Relaxed crystal structures

Mo3ZnGa2B3 (Cmcm), relaxed in r2SCAN:
{"group": "Cmcm", "cell": {"a": 9.625, "b": 13.962, "c": 3.101}, "sites": [["Mo", "4c", 0, 0.4133, 0.25], ["Mo", "8g", 0.3317, 0.4129, 0.25], ["Zn", "4c", 0, 0.2007, 0.25], ["Ga", "8g", 0.3373, 0.2031, 0.25], ["B", "4c", 0, 0.0345, 0.25], ["B", "8g", 0.3332, 0.0335, 0.25]]}

Mo2CuAl2B2 (Cmmm), relaxed in r2SCAN:
{"group": "Cmmm", "cell": {"a": 3.036, "b": 17.252, "c": 3.122}, "sites": [["Mo", "4j", 0, 0.3214, 0.5], ["Cu", "2c", 0.5, 0, 0.5], ["Al", "4i", 0, 0.0817, 0], ["B", "4i", 0, 0.2213, 0]]}

Mo2CoGa2B2 (Cmmm), relaxed in r2SCAN:
{"group": "Cmmm", "cell": {"a": 3.031, "b": 17.025, "c": 3.093}, "sites": [["Mo", "4j", 0, 0.3224, 0.5], ["Co", "2c", 0.5, 0, 0.5], ["Ga", "4i", 0, 0.0772, 0], ["B", "4i", 0, 0.2217, 0]]}

Mo2NiAl2B2 (Cmmm), relaxed in r2SCAN:
{"group": "Cmmm", "cell": {"a": 3.035, "b": 16.904, "c": 3.104}, "sites": [["Mo", "4j", 0, 0.3228, 0.5], ["Ni", "2c", 0.5, 0, 0.5], ["Al", "4i", 0, 0.0792, 0], ["B", "4i", 0, 0.2205, 0]]}

Mo2PdAl2B2 (Cmmm), relaxed in PBEsol:
{"group": "Cmmm", "cell": {"a": 3.059, "b": 17.27, "c": 3.129}, "sites": [["Mo", "4j", 0, 0.3206, 0.5], ["Pd", "2c", 0.5, 0, 0.5], ["Al", "4i", 0, 0.0849, 0], ["B", "4i", 0, 0.2216, 0]]}

Mo4Ni3Al5B4 (Pmmm), relaxed in PBEsol:
{"group": "Pmmm", "cell": {"a": 3.019, "b": 3.075, "c": 19.616}, "sites": [["Ni", "1f", 0.5, 0.5, 0], ["Al", "2q", 0, 0, 0.0681], ["Mo", "2t", 0.5, 0.5, 0.153], ["B", "2q", 0, 0, 0.1905], ["B", "2s", 0.5, 0, 0.2412], ["Mo", "2r", 0, 0.5, 0.2782], ["Al", "2s", 0.5, 0, 0.364], ["Ni", "2r", 0, 0.5, 0.4318], ["Al", "1d", 0.5, 0, 0.5]]}

Mo4Ni3Al5B4 (Pmmm), relaxed in r2SCAN:
{"group": "Pmmm", "cell": {"a": 3.025, "b": 3.086, "c": 19.649}, "sites": [["Ni", "1f", 0.5, 0.5, 0], ["Al", "2q", 0, 0, 0.0681], ["Mo", "2t", 0.5, 0.5, 0.153], ["B", "2q", 0, 0, 0.1906], ["B", "2s", 0.5, 0, 0.2413], ["Mo", "2r", 0, 0.5, 0.2785], ["Al", "2s", 0.5, 0, 0.3641], ["Ni", "2r", 0, 0.5, 0.432], ["Al", "1d", 0.5, 0, 0.5]]}

Mo4Ni3Al5B4 (Pmm2), relaxed in r2SCAN:
{"group": "Pmm2", "cell": {"a": 3.048, "b": 3.101, "c": 19.514}, "sites": [["Mo", "1d", 0.5, 0.5, 0], ["B", "1a", 0, 0, 0.0355], ["B", "1c", 0.5, 0, 0.087], ["Mo", "1b", 0, 0.5, 0.1261], ["Mo", "1c", 0.5, 0, 0.2166], ["B", "1b", 0, 0.5, 0.2558], ["B", "1d", 0.5, 0.5, 0.3072], ["Mo", "1a", 0, 0, 0.3427], ["Al", "1d", 0.5, 0.5, 0.429], ["Ni", "1a", 0, 0, 0.5011], ["Al", "1d", 0.5, 0.5, 0.5628], ["Al", "1a", 0, 0, 0.6432], ["Ni", "1d", 0.5, 0.5, 0.7041], ["Al", "1a", 0, 0, 0.7769], ["Ni", "1d", 0.5, 0.5, 0.8456], ["Al", "1a", 0, 0, 0.913]]}

Mo4Ni3Al5B4 (I-4m2), relaxed in r2SCAN:
{"group": "I-4m2", "cell": {"a": 3.052, "c": 39.361}, "sites": [["Ni", "2a", 0, 0, 0], ["Al", "4e", 0, 0, 0.5341], ["Mo", "4e", 0, 0, 0.0764], ["B", "4e", 0, 0, 0.5953], ["B", "4f", 0, 0.5, 0.1206], ["Mo", "4f", 0, 0.5, 0.6393], ["Al", "4f", 0, 0.5, 0.182], ["Ni", "4f", 0, 0.5, 0.716], ["Al", "2c", 0, 0.5, 0.25]]}
